Relaxed structures: Im-3m Na(100) on Pm-3m HfIr3(100)

8 cells of Na(100) on 9 of HfIr3(100), with [011] along [010]; the film is strained by −0.5% and −0.5% in the plane and +1.1% along its normal. The learned potential PET-MAD placed the film on the substrate, for up to three pairs of terminations. DFT then relaxed up to 6 Å on each side of the interface, with the rest of the substrate held and the rest of the film rigid, and the same atoms of each slab alone.

The interface (Hf27Ir81Na48), relaxed in r2SCAN+rVV10:
156
Lattice="11.778 0 0 0 11.778 0 0 0 35.84" pbc="T T F"
Ir 1.966 1.959 6.979
Ir 5.892 1.959 6.979
Ir 9.818 1.959 6.979
Hf 0.001 3.925 6.971
Hf 3.927 3.925 6.971
Hf 7.853 3.925 6.971
Ir 1.966 5.885 6.979
Ir 5.892 5.885 6.979
Ir 9.818 5.885 6.979
Hf 0.001 7.851 6.971
Hf 3.927 7.851 6.971
Hf 7.853 7.851 6.971
Ir 1.966 9.811 6.979
Ir 5.892 9.811 6.979
Ir 9.818 9.811 6.979
Hf 0.001 11.777 6.971
Hf 3.927 11.777 6.971
Hf 7.853 11.777 6.971
Ir 1.965 0 8.889
Ir 5.891 0 8.889
Ir 9.817 0 8.889
Ir 0.003 1.96 8.889
Ir 3.929 1.96 8.889
Ir 7.855 1.96 8.889
Ir 1.965 3.926 8.889
Ir 5.891 3.926 8.889
Ir 9.817 3.926 8.889
Ir 0.003 5.886 8.889
Ir 3.929 5.886 8.889
Ir 7.855 5.886 8.889
Ir 1.965 7.852 8.889
Ir 5.891 7.852 8.889
Ir 9.817 7.852 8.889
Ir 0.003 9.812 8.889
Ir 3.929 9.812 8.889
Ir 7.855 9.812 8.889
Hf 3.923 0.001 10.901
Hf 7.849 0.001 10.901
Hf 11.775 0.001 10.901
Ir 1.962 1.963 10.858
Ir 5.888 1.963 10.858
Ir 9.814 1.963 10.858
Hf 3.923 3.927 10.901
Hf 7.849 3.927 10.901
Hf 11.775 3.927 10.901
Ir 1.962 5.889 10.858
Ir 5.888 5.889 10.858
Ir 9.814 5.889 10.858
Hf 3.923 7.853 10.901
Hf 7.849 7.853 10.901
Hf 11.775 7.853 10.901
Ir 1.962 9.815 10.858
Ir 5.888 9.815 10.858
Ir 9.814 9.815 10.858
Ir 1.958 0 12.84
Ir 5.891 0 12.84
Ir 9.813 0 12.846
Ir 3.925 1.968 12.841
Ir 7.851 1.959 12.841
Ir 11.776 1.959 12.841
Ir 1.966 3.927 12.842
Ir 5.882 3.927 12.842
Ir 9.813 3.919 12.832
Ir 0.006 5.89 12.832
Ir 3.925 5.889 12.848
Ir 7.844 5.889 12.832
Ir 1.966 7.851 12.841
Ir 5.883 7.851 12.841
Ir 9.814 7.859 12.832
Ir 3.925 9.812 12.84
Ir 7.852 9.819 12.841
Ir 11.776 9.819 12.841
Hf 3.925 0.001 14.77
Hf 11.772 0 14.804
Ir 1.966 1.958 14.825
Ir 5.882 1.957 14.824
Ir 9.813 1.965 14.839
Hf -0.001 3.924 14.768
Hf 3.922 3.929 14.817
Hf 7.849 3.923 14.772
Ir 1.961 5.89 14.839
Ir 5.889 5.888 14.837
Ir 9.814 5.89 14.768
Hf 0.001 7.856 14.771
Hf 3.925 7.851 14.809
Hf 7.849 7.855 14.768
Ir 1.968 9.821 14.823
Ir 5.883 9.82 14.825
Ir 9.815 9.814 14.843
Hf 7.855 11.777 14.806
Ir 1.983 0.001 16.7
Ir 5.865 0 16.703
Ir 9.815 0.003 16.739
Ir 3.925 1.931 16.704
Ir 0.007 1.983 16.71
Ir 7.839 1.977 16.708
Ir 1.925 3.918 16.711
Ir 5.914 3.916 16.708
Ir 9.816 3.971 16.671
Ir 3.926 5.897 16.738
Ir 7.892 5.893 16.672
Ir 11.734 5.891 16.673
Ir 9.812 7.808 16.674
Ir 1.939 7.862 16.711
Ir 5.917 7.857 16.71
Ir 0.014 9.798 16.71
Ir 3.925 9.844 16.701
Ir 7.839 9.789 16.709
Na 3.892 3.808 18.841
Na 0.131 0.019 18.858
Na 3.95 7.992 18.857
Na 7.726 11.739 18.856
Na 9.765 2.369 18.97
Na 6.288 5.831 18.973
Na 1.572 5.912 18.966
Na 9.847 9.432 18.961
Na 3.917 11.766 19.047
Na 9.816 5.895 19.107
Na 6.6 2.672 19.385
Na 1.086 2.828 19.428
Na 6.79 8.903 19.421
Na 1.161 9.009 19.413
Na 9.813 0.019 21.516
Na 3.921 5.875 21.514
Na 3.913 2.588 22.31
Na 3.926 9.16 22.323
Na 1.318 11.766 22.32
Na 6.525 11.752 22.318
Na 9.804 3.295 22.364
Na 0.634 5.905 22.361
Na 7.201 5.896 22.369
Na 9.804 8.509 22.363
Na 3.918 -0.001 24.858
Na 9.807 -0.001 24.858
Na 0.974 2.944 24.858
Na 6.863 2.944 24.858
Na 3.918 5.889 24.858
Na 9.807 5.889 24.858
Na 0.974 8.833 24.858
Na 6.863 8.833 24.858
Na 3.91 2.934 26.959
Na 9.799 2.934 26.959
Na 0.965 5.878 26.959
Na 6.854 5.878 26.959
Na 3.91 8.822 26.959
Na 9.799 8.822 26.959
Na 0.965 11.767 26.959
Na 6.854 11.767 26.959
Na 0.967 2.937 29.089
Na 6.856 2.937 29.089
Na 3.911 5.881 29.089
Na 9.8 5.881 29.089
Na 0.967 8.825 29.089
Na 6.856 8.825 29.089
Na 3.911 11.77 29.089
Na 9.8 11.77 29.089

The strained slab of Im-3m Na(100) alone (Na48), relaxed in r2SCAN+rVV10:
48
Lattice="11.778 0 0 0 11.778 0 0 0 24" pbc="T T F"
Na 0.97 0.009 6.459
Na 6.865 0.005 6.464
Na 3.921 2.951 6.456
Na 9.8 2.953 6.459
Na 0.977 5.9 6.453
Na 6.854 5.902 6.46
Na 3.915 8.847 6.465
Na 9.807 8.844 6.459
Na 3.914 0.015 8.674
Na 9.805 0.008 8.678
Na 0.972 2.958 8.67
Na 6.86 2.955 8.674
Na 3.908 5.898 8.675
Na 9.807 5.901 8.67
Na 0.969 8.842 8.674
Na 6.861 8.842 8.675
Na 0.971 0.011 10.847
Na 6.857 0.01 10.848
Na 9.804 2.956 10.847
Na 6.858 5.899 10.845
Na 3.914 8.845 10.846
Na 9.803 8.844 10.85
Na 3.915 2.955 10.85
Na 0.965 5.899 10.852
Na 3.914 0.013 13.07
Na 9.803 0.013 13.07
Na 0.969 2.957 13.07
Na 6.858 2.957 13.07
Na 3.914 5.902 13.07
Na 9.803 5.902 13.07
Na 0.969 8.846 13.07
Na 6.858 8.846 13.07
Na 0.961 0.002 15.171
Na 6.85 0.002 15.171
Na 3.905 2.947 15.171
Na 9.794 2.947 15.171
Na 0.961 5.891 15.171
Na 6.85 5.891 15.171
Na 3.905 8.835 15.171
Na 9.794 8.835 15.171
Na 3.907 0.005 17.302
Na 9.796 0.005 17.302
Na 0.962 2.95 17.302
Na 6.851 2.95 17.302
Na 3.907 5.894 17.302
Na 9.796 5.894 17.302
Na 0.962 8.838 17.302
Na 6.851 8.838 17.302

The interface (Hf27Ir81Na48), relaxed in r2SCAN+rVV10:
156
Lattice="11.778 0 0 0 11.778 0 0 0 35.84" pbc="T T F"
Ir 0.002 1.965 6.772
Ir 3.928 1.965 6.772
Ir 7.854 1.965 6.772
Ir 1.967 3.92 6.772
Ir 5.893 3.92 6.772
Ir 9.819 3.92 6.772
Ir 0.002 5.891 6.772
Ir 3.928 5.891 6.772
Ir 7.854 5.891 6.772
Ir 1.967 7.846 6.772
Ir 5.893 7.846 6.772
Ir 9.819 7.846 6.772
Ir 0.002 9.817 6.772
Ir 3.928 9.817 6.772
Ir 7.854 9.817 6.772
Ir 1.967 11.772 6.772
Ir 5.893 11.772 6.772
Ir 9.819 11.772 6.772
Ir 1.964 1.962 8.62
Ir 5.89 1.962 8.62
Ir 9.816 1.962 8.62
Ir 1.964 5.888 8.62
Ir 5.89 5.888 8.62
Ir 9.816 5.888 8.62
Ir 1.964 9.814 8.62
Ir 5.89 9.814 8.62
Ir 9.816 9.814 8.62
Hf 0.002 0.002 8.662
Hf 3.928 0.002 8.662
Hf 7.854 0.002 8.662
Hf 0.002 3.928 8.662
Hf 3.928 3.928 8.662
Hf 7.854 3.928 8.662
Hf 0.002 7.854 8.662
Hf 3.928 7.854 8.662
Hf 7.854 7.854 8.662
Ir 0.003 1.962 10.607
Ir 3.929 1.962 10.607
Ir 7.855 1.962 10.607
Ir 1.964 3.924 10.607
Ir 5.89 3.924 10.607
Ir 9.816 3.924 10.607
Ir 0.003 5.888 10.607
Ir 3.929 5.888 10.607
Ir 7.855 5.888 10.607
Ir 1.964 7.85 10.607
Ir 5.89 7.85 10.607
Ir 9.816 7.85 10.607
Ir 0.003 9.814 10.607
Ir 3.929 9.814 10.607
Ir 7.855 9.814 10.607
Ir 1.964 11.776 10.607
Ir 5.89 11.776 10.607
Ir 9.816 11.776 10.607
Hf 0 -0.001 12.565
Ir 1.963 1.958 12.57
Ir 5.895 1.958 12.569
Ir 9.817 1.958 12.573
Hf 0 3.919 12.555
Hf 3.928 3.919 12.551
Hf 7.859 3.921 12.553
Ir 1.964 5.885 12.561
Ir 5.893 5.888 12.56
Ir 9.818 5.89 12.563
Hf 0.002 7.857 12.555
Hf 3.926 7.855 12.553
Hf 7.853 7.856 12.554
Ir 1.964 9.817 12.572
Ir 5.89 9.815 12.571
Ir 9.818 9.817 12.573
Hf 3.927 11.775 12.561
Hf 7.856 11.777 12.563
Ir 3.931 1.958 14.543
Ir 1.962 3.916 14.531
Ir 5.903 3.922 14.527
Ir 9.818 3.925 14.543
Ir 0 5.889 14.531
Ir 3.932 5.882 14.522
Ir 7.856 5.893 14.53
Ir 1.962 7.851 14.538
Ir 5.887 7.851 14.536
Ir 9.818 7.86 14.537
Ir 3.924 9.811 14.55
Ir 1.962 0.001 14.559
Ir -0.001 1.962 14.559
Ir 7.858 1.96 14.551
Ir 0.003 9.818 14.557
Ir 7.851 9.816 14.552
Ir 5.891 11.775 14.554
Ir 9.817 11.776 14.565
Hf 0.009 0.003 16.42
Hf 3.932 0.004 16.39
Hf 3.956 3.917 16.37
Hf 7.869 3.948 16.395
Hf 11.767 3.948 16.402
Hf 0.004 7.846 16.395
Hf 3.911 7.817 16.387
Hf 7.845 7.858 16.388
Hf 7.837 11.764 16.407
Ir 1.964 1.988 16.535
Ir 5.915 1.984 16.531
Ir 9.806 1.961 16.543
Ir 1.971 5.857 16.461
Ir 5.893 5.879 16.483
Ir 9.814 5.916 16.489
Ir 1.972 9.806 16.544
Ir 5.865 9.786 16.543
Ir 9.82 9.803 16.548
Na 8.022 2.051 19.133
Na 2.341 3.843 19.066
Na 1.667 6.771 19.147
Na 5.953 7.307 19.077
Na 3.782 9.662 19.067
Na 2.049 0.636 19.241
Na 11.251 2.281 19.186
Na 5.829 4.377 19.224
Na 9.619 8.024 19.157
Na 9.829 11.329 19.209
Na 5.039 1.271 19.281
Na 9.682 5.072 19.281
Na 0.598 9.691 19.287
Na 6.897 10.234 19.373
Na 3.75 6.408 21.726
Na 0.523 4.347 21.858
Na 7.241 6.685 22.298
Na 0.144 7.617 22.297
Na 0.389 0.558 22.449
Na 3.82 2.926 22.356
Na 6.564 0.545 22.491
Na 9.004 3.3 22.454
Na 9.226 9.854 22.475
Na 3.532 9.965 22.459
Na 3.51 0.7 25.059
Na 9.399 0.7 25.059
Na 0.566 3.644 25.059
Na 6.455 3.644 25.059
Na 3.51 6.589 25.059
Na 9.399 6.589 25.059
Na 0.566 9.533 25.059
Na 6.455 9.533 25.059
Na 0.557 0.689 27.16
Na 6.446 0.689 27.16
Na 3.502 3.634 27.16
Na 9.391 3.634 27.16
Na 0.557 6.578 27.16
Na 6.446 6.578 27.16
Na 3.502 9.523 27.16
Na 9.391 9.523 27.16
Na 3.503 0.692 29.291
Na 9.392 0.692 29.291
Na 0.559 3.637 29.291
Na 6.448 3.637 29.291
Na 3.503 6.581 29.291
Na 9.392 6.581 29.291
Na 0.559 9.526 29.291
Na 6.448 9.526 29.291
